Computed properties of Zn3PBrI2 (Pm)

This crystal was built from Cd3PClI2 (Pm; itself a constructed crystal) by replacing Cl by Br, then replacing Cd by Zn.

Method
Structure relaxed by r2SCAN in our DFT code. Also run on that structure: the hybrid HSE06 (VASP) and the hybrid HISS+SOC (our DFT code). Relaxed separately: PBEsol (our DFT code).

Computing times, on virtual CPUs of a shared AMD EPYC server
Method | k-points | One run
r2SCAN (our DFT code) | 4×6×4 | 60 s on 1 CPU
PBEsol (our DFT code) | 4×6×4 | 33 s on 1 CPU
r2SCAN+SOC (our DFT code) | 4×6×4 | 65 s on 2 CPUs
rMGGAC (VASP) | 4×6×4 | not given
HISS+SOC (our DFT code) | 2×3×2 | 2.3 min on 2 CPUs
HSE06 (VASP) | 2×3×2 | not given
HSE06+BSE (VASP) | 4×7×4 | not given
One run is the wall time to compute the 7-atom cell from scratch, at fixed geometry with those k-points, plus any analysis of its bands, orbitals and charges, which differs between methods. The time of a method with +BSE in its name includes its semilocal bands and screening, but not the run whose gap it borrows.

The formation energy's elemental references include the Br2 molecule, the I2 molecule and orthorhombic P. HISS is a doubly range-separated hybrid on PBE, with exact exchange only at middle range.

Structure
data_Zn3PBrI2
_symmetry_space_group_name_H-M 'Pm'
_symmetry_Int_Tables_number 6
_cell_length_a 6.759
_cell_length_b 4.09
_cell_length_c 7.293
_cell_angle_alpha 90
_cell_angle_beta 90.75
_cell_angle_gamma 90
loop_
_atom_site_label
_atom_site_fract_x
_atom_site_fract_y
_atom_site_fract_z
P1 0.8788 0 0.7117
Br1 0.3726 0.5 0.5767
Zn1 0.0003 0 0.0062
Zn2 0.5403 0 0.7365
Zn3 0.9798 0.5 0.6028
I1 0.3835 0 0.0622
I2 0.878 0.5 0.2238

Properties
Property | Method and value
Band gap (eV) | r2SCAN gives 2.42, HSE06 gives 2.96, PBEsol gives 1.83, HISS+SOC gives 3.25
Formation energy (eV/atom) | r2SCAN gives −0.720, PBEsol gives −0.604
Volume per atom (Å³) | r2SCAN gives 28.80, PBEsol gives 27.89
Mean static permittivity | r2SCAN gives 9.0, PBEsol gives 9.3
Bulk modulus (GPa) | PBEsol gives 28
Harmonic-mean electron mass (m_e) | r2SCAN gives 0.231, PBEsol gives 0.201
Harmonic-mean hole mass (m_e) | r2SCAN gives 0.47, PBEsol gives 0.40

In r2SCAN the gap is direct. Excitons were added by the Bethe-Salpeter equation (HSE06+BSE, in VASP), on r2SCAN bands moved rigidly to the gap of HSE06. The equation's k-mesh and limited bands can put its refractive index 5% off, or 10% near the absorption edge. HSE06's gap is often 1 to 3 eV too narrow in a wide-gap crystal, and about 1 eV in a thin film, which puts the excitons too low by as much, and an index up to 15% too high. In HSE06+BSE, the mean refractive index at 589 nm is 2.65.

Stability
At 0 K, r2SCAN finds no imaginary vibration at the zone centre.